Relaxed structures from a DFT study of the reaction In(CH3)3(g) → In(CH3)2* + CH3* (dissociative adsorption; In(CH3)2 goes to the N atom and CH3 to the Ga atom) at two bonded surface atoms (bare Ga and bare N) on clean GaN(10-10)

They can include metastable forms and reference structures, such as a clean host or a free molecule. Learned potentials proposed many of the starting structures, and made any amorphous part.

A slab (C3Ga48H25InN48), relaxed in r2SCAN+rVV10 with the first 48 atoms held:
125
Lattice="12.7076 0 0 0 10.3482 0 0 0 25" pbc="T T F"
H 0 4.658 6
H 3.177 4.658 6
H 6.354 4.658 6
H 9.531 4.658 6
H 0 9.832 6
H 3.177 9.832 6
H 6.354 9.832 6
H 9.531 9.832 6
H 0 2.281 6.529
H 3.177 2.281 6.529
H 6.354 2.281 6.529
H 9.531 2.281 6.529
H 0 7.455 6.529
H 3.177 7.455 6.529
H 6.354 7.455 6.529
H 9.531 7.455 6.529
Ga 0 0 7.483
Ga 3.177 0 7.483
Ga 6.354 0 7.483
Ga 9.531 0 7.483
N 0 1.949 7.483
N 3.177 1.949 7.483
N 6.354 1.949 7.483
N 9.531 1.949 7.483
Ga 0 5.174 7.483
Ga 3.177 5.174 7.483
Ga 6.354 5.174 7.483
Ga 9.531 5.174 7.483
N 0 7.123 7.483
N 3.177 7.123 7.483
N 6.354 7.123 7.483
N 9.531 7.123 7.483
Ga 1.589 2.587 8.4
Ga 4.765 2.587 8.4
Ga 7.942 2.587 8.4
Ga 11.119 2.587 8.4
N 1.589 4.536 8.4
N 4.765 4.536 8.4
N 7.942 4.536 8.4
N 11.119 4.536 8.4
Ga 1.589 7.761 8.4
Ga 4.765 7.761 8.4
Ga 7.942 7.761 8.4
Ga 11.119 7.761 8.4
N 1.589 9.71 8.4
N 4.765 9.71 8.4
N 7.942 9.71 8.4
N 11.119 9.71 8.4
N 1.587 1.924 10.222
N 4.766 1.922 10.217
N 7.943 1.924 10.223
N 11.119 1.921 10.22
Ga 1.584 5.136 10.243
Ga 4.766 5.146 10.232
Ga 7.946 5.136 10.243
Ga 11.119 5.138 10.248
N 1.588 7.097 10.219
N 4.765 7.104 10.214
N 7.943 7.097 10.219
N 11.12 7.101 10.233
Ga 1.586 10.304 10.246
Ga 4.765 10.305 10.243
Ga 7.945 10.304 10.246
Ga 11.119 10.3 10.249
Ga 3.179 2.576 11.102
Ga 6.351 2.577 11.102
Ga 9.533 2.586 11.108
Ga 12.705 2.586 11.108
Ga 0.009 7.757 11.131
Ga 3.175 7.77 11.108
Ga 6.356 7.769 11.107
Ga 9.523 7.757 11.13
N 0.001 4.523 11.167
N 3.187 4.513 11.154
N 6.344 4.514 11.156
N 9.53 4.523 11.167
N 0.001 9.692 11.163
N 3.177 9.705 11.159
N 6.354 9.705 11.159
N 9.53 9.692 11.163
N -0.001 1.894 12.995
N 3.192 1.912 13.003
N 6.339 1.913 13.004
N 9.531 1.895 12.995
Ga 3.153 5.151 13.028
Ga 6.376 5.151 13.032
N 0.017 7.079 13.029
N 3.178 7.084 12.959
N 6.354 7.084 12.959
N 9.516 7.079 13.027
Ga 9.532 5.133 13.095
Ga 12.705 5.133 13.094
Ga 0.008 10.289 13.088
Ga 3.18 10.294 13.087
Ga 6.349 10.295 13.087
Ga 9.524 10.29 13.088
Ga 1.585 2.709 13.628
Ga 7.945 2.71 13.629
Ga 11.119 2.713 13.636
Ga 4.764 2.727 13.655
Ga 1.615 7.878 13.738
Ga 4.766 7.875 13.66
Ga 7.918 7.88 13.729
Ga 11.12 7.89 13.653
N 1.6 4.5 13.873
N 7.931 4.502 13.876
N 11.119 4.504 13.896
N 4.763 4.558 13.922
N 1.594 9.693 13.895
N 4.765 9.676 13.891
N 7.936 9.693 13.895
N 11.119 9.684 13.887
H 2.162 6.283 15.417
H 7.329 6.284 15.449
H 3.073 7.848 15.764
H 6.418 7.846 15.778
In 4.74 5.526 16.029
C 2.893 6.806 16.05
C 6.585 6.803 16.068
H 3.827 3.118 16.943
H 5.605 3.097 16.943
H 2.492 6.826 17.066
H 6.967 6.824 17.092
C 4.723 3.694 17.189
H 4.725 3.864 18.266
